Relaxed crystal structures

Zn2Ge3As2Te (P-4m2), relaxed in r2SCAN+rVV10:
{"group": "P-4m2", "cell": {"a": 4.053, "c": 11.571}, "sites": [["Te", "1a", 0, 0, 0], ["Zn", "2g", 0, 0.5, 0.1409], ["As", "2f", 0.5, 0.5, 0.2552], ["Ge", "2g", 0.5, 0, 0.38], ["Ge", "1d", 0, 0, 0.5]]}

Mg2Ge3As2Te (P-4m2), relaxed in r2SCAN+rVV10:
{"group": "P-4m2", "cell": {"a": 4.114, "c": 12.269}, "sites": [["Te", "1a", 0, 0, 0], ["Mg", "2g", 0, 0.5, 0.1465], ["As", "2f", 0.5, 0.5, 0.273], ["Ge", "2g", 0.5, 0, 0.3883], ["Ge", "1d", 0, 0, 0.5]]}

MgAl2Ge4As2Te2 (P-3m1), relaxed in r2SCAN+rVV10:
{"group": "P-3m1", "cell": {"a": 4.102, "c": 18.726}, "sites": [["Mg", "1a", 0, 0, 0], ["Te", "2d", "1/3", "2/3", 0.0851], ["Al", "2d", "1/3", "2/3", 0.2202], ["As", "2d", "2/3", "1/3", 0.2632], ["Ge", "2d", "2/3", "1/3", 0.3935], ["Ge", "2c", 0, 0, 0.4345]]}

MgGe4Te2 (R-3m), relaxed in r2SCAN+rVV10:
{"group": "R-3m", "cell": {"a": 4.167, "c": 36.551}, "sites": [["Mg", "3a", 0, 0, 0], ["Te", "6c", 0, 0, 0.2913], ["Ge", "6c", 0, 0, 0.2207], ["Ge", "6c", 0, 0, 0.4664]]}

Be2Ge3As2Te (P-4m2), relaxed in r2SCAN+rVV10:
{"group": "P-4m2", "cell": {"a": 3.916, "c": 10.969}, "sites": [["Te", "1a", 0, 0, 0], ["Be", "2g", 0, 0.5, 0.1319], ["As", "2f", 0.5, 0.5, 0.2347], ["Ge", "2g", 0.5, 0, 0.3701], ["Ge", "1d", 0, 0, 0.5]]}

Be2SnGe2As2Te (P-4m2), relaxed in r2SCAN:
{"group": "P-4m2", "cell": {"a": 4.021, "c": 11.229}, "sites": [["Te", "1a", 0, 0, 0], ["Be", "2g", 0, 0.5, 0.1271], ["As", "2f", 0.5, 0.5, 0.2247], ["Ge", "2g", 0.5, 0, 0.3557], ["Sn", "1d", 0, 0, 0.5]]}

Be2SnGe2As2Te (P-4m2), relaxed in r2SCAN+rVV10:
{"group": "P-4m2", "cell": {"a": 4.007, "c": 11.185}, "sites": [["Te", "1a", 0, 0, 0], ["Be", "2g", 0, 0.5, 0.127], ["As", "2f", 0.5, 0.5, 0.2245], ["Ge", "2g", 0.5, 0, 0.3555], ["Sn", "1d", 0, 0, 0.5]]}

Be2CdGe5As2Te2 (P-4m2), relaxed in r2SCAN:
{"group": "P-4m2", "cell": {"a": 4.021, "c": 17.453}, "sites": [["Cd", "1a", 0, 0, 0], ["Te", "2g", 0, 0.5, 0.1103], ["Be", "2f", 0.5, 0.5, 0.1905], ["As", "2g", 0.5, 0, 0.254], ["Ge", "2e", 0, 0, 0.3384], ["Ge", "2g", 0, 0.5, 0.419], ["Ge", "1c", 0.5, 0.5, 0.5]]}

Be2CdGe5As2Te2 (P-4m2), relaxed in r2SCAN+rVV10:
{"group": "P-4m2", "cell": {"a": 4.005, "c": 17.385}, "sites": [["Cd", "1a", 0, 0, 0], ["Te", "2g", 0, 0.5, 0.1102], ["Be", "2f", 0.5, 0.5, 0.1904], ["As", "2g", 0.5, 0, 0.2538], ["Ge", "2e", 0, 0, 0.3383], ["Ge", "2g", 0, 0.5, 0.4189], ["Ge", "1c", 0.5, 0.5, 0.5]]}

Ga2Ge2AsTe (P-3m1), relaxed in r2SCAN:
{"group": "P-3m1", "cell": {"a": 4.036, "c": 21.951}, "sites": [["Ge", "2c", 0, 0, 0.056], ["Ge", "2d", "1/3", "2/3", 0.0926], ["As", "2d", "1/3", "2/3", 0.2035], ["Ga", "2d", "2/3", "1/3", 0.2429], ["Ga", "2d", "2/3", "1/3", 0.3546], ["Te", "2d", "1/3", "2/3", 0.413]]}

Ga2Ge2AsTe (P-3m1), relaxed in r2SCAN+rVV10:
{"group": "P-3m1", "cell": {"a": 4.018, "c": 21.608}, "sites": [["Ge", "2c", 0, 0, 0.0567], ["Ge", "2d", "1/3", "2/3", 0.0937], ["As", "2d", "1/3", "2/3", 0.2061], ["Ga", "2d", "2/3", "1/3", 0.246], ["Ga", "2d", "2/3", "1/3", 0.359], ["Te", "2d", "1/3", "2/3", 0.4185]]}

Ga16Ge15As8Te8 (P3m1), relaxed in r2SCAN:
{"group": "P3m1", "cell": {"a": 8.051, "c": 21.999}, "sites": [["Ge", "1a", 0, 0, 0.056], ["Ge", "3d", 0.5056, 0.4944, 0.0566], ["Ge", "3d", 0.1673, 0.8327, 0.0908], ["As", "1c", "2/3", "1/3", 0.1083], ["As", "3d", 0.1681, 0.8319, 0.2013], ["Ga", "1b", "1/3", "2/3", 0.2441], ["Ga", "3d", 0.8446, 0.1554, 0.2441], ["Ga", "1b", "1/3", "2/3", 0.3557], ["Ga", "3d", 0.8365, 0.1635, 0.3556], ["Te", "1c", "2/3", "1/3", 0.4107], ["Te", "3d", 0.1678, 0.8322, 0.4154], ["Te", "1b", "1/3", "2/3", 0.5876], ["Te", "3d", 0.8335, 0.1665, 0.5881], ["Ga", "1c", "2/3", "1/3", 0.6465], ["Ga", "3d", 0.1672, 0.8328, 0.6466], ["Ga", "1c", "2/3", "1/3", 0.7578], ["Ga", "3d", 0.1673, 0.8327, 0.7581], ["As", "1b", "1/3", "2/3", 0.7988], ["As", "3d", 0.8334, 0.1666, 0.7969], ["Ge", "1b", "1/3", "2/3", 0.9101], ["Ge", "3d", 0.8335, 0.1665, 0.9075], ["Ge", "1a", 0, 0, 0.9442], ["Ge", "3d", 0.5014, 0.4986, 0.9447]]}

Ga2Ge2AsTe (R-3m), relaxed in r2SCAN+rVV10:
{"group": "R-3m", "cell": {"a": 4.027, "c": 64.469}, "sites": [["Ge", "6c", 0, 0, 0.019], ["Ge", "6c", 0, 0, 0.3649], ["Ga", "6c", 0, 0, 0.4028], ["As", "6c", 0, 0, 0.2507], ["Ga", "6c", 0, 0, 0.2137], ["Te", "6c", 0, 0, 0.1392]]}

Ga2Ge2AsTe (R3m), relaxed in r2SCAN+rVV10:
{"group": "R3m", "cell": {"a": 4.025, "c": 64.342}, "sites": [["Te", "3a", 0, 0, 0], ["Ga", "3a", 0, 0, 0.3533], ["Ge", "3a", 0, 0, 0.3909], ["Ge", "3a", 0, 0, 0.7368], ["Ge", "3a", 0, 0, 0.7748], ["Ge", "3a", 0, 0, 0.1208], ["Ga", "3a", 0, 0, 0.1588], ["As", "3a", 0, 0, 0.5053], ["Ga", "3a", 0, 0, 0.5427], ["As", "3a", 0, 0, 0.889], ["Ga", "3a", 0, 0, 0.9262], ["Te", "3a", 0, 0, 0.2791]]}
